Relaxed crystal structures

Rb2KMnO4 (Imm2), relaxed in r2SCAN+U:
{"group": "Imm2", "cell": {"a": 6.124, "b": 8.208, "c": 6.426}, "sites": [["Rb", "4d", 0, 0.2407, 0], ["K", "2a", 0, 0, 0.49], ["Mn", "2b", 0, 0.5, 0.5552], ["O", "4c", 0.2777, 0, 0.2115], ["O", "4d", 0, 0.3277, 0.4103]]}

Ba2MnPoO6 (Fm-3m), relaxed in r2SCAN+U:
{"group": "Fm-3m", "cell": {"a": 8.278}, "sites": [["Ba", "8c", 0.25, 0.25, 0.25], ["Mn", "4a", 0, 0, 0], ["Po", "4b", 0.5, 0.5, 0.5], ["O", "24e", 0.2352, 0, 0]]}

Sr2MnPoO6 (P21/c), relaxed in r2SCAN+U:
{"group": "P2_1/n", "cell": {"a": 5.734, "b": 5.735, "c": 8.107, "beta": 89.65}, "sites": [["Sr", "4e", 0.9943, 0.0263, 0.2488], ["Mn", "2c", 0, 0.5, 0], ["Po", "2b", 0.5, 0, 0], ["O", "4e", 0.0637, 0.4875, 0.2338], ["O", "4e", 0.7356, 0.2961, 0.0334], ["O", "4e", 0.2014, 0.2337, 0.9658]]}

Ra2MnPoO6 (Fm-3m), relaxed in r2SCAN+U:
{"group": "Fm-3m", "cell": {"a": 8.38}, "sites": [["Ra", "8c", 0.25, 0.25, 0.25], ["Mn", "4a", 0, 0, 0], ["Po", "4b", 0.5, 0.5, 0.5], ["O", "24e", 0.2354, 0, 0]]}

Ac2MnPtO6 (P21/c), relaxed in r2SCAN+U:
{"group": "P2_1/n", "cell": {"a": 5.769, "b": 5.745, "c": 8.124, "beta": 90.06}, "sites": [["Ac", "4e", 0.9941, 0.0302, 0.2502], ["Mn", "2c", 0, 0.5, 0], ["Pt", "2b", 0.5, 0, 0], ["O", "4e", 0.0698, 0.4886, 0.254], ["O", "4e", 0.7151, 0.2767, 0.0384], ["O", "4e", 0.2238, 0.2157, 0.962]]}

Ac2MnPdO6 (P21/c), relaxed in r2SCAN+U:
{"group": "P2_1/n", "cell": {"a": 5.754, "b": 5.68, "c": 8.026, "beta": 90}, "sites": [["Ac", "4e", 0.9961, 0.0174, 0.2502], ["Mn", "2c", 0, 0.5, 0], ["Pd", "2b", 0.5, 0, 0], ["O", "4e", 0.0643, 0.4932, 0.2498], ["O", "4e", 0.7325, 0.2695, 0.0343], ["O", "4e", 0.2305, 0.2322, 0.9657]]}
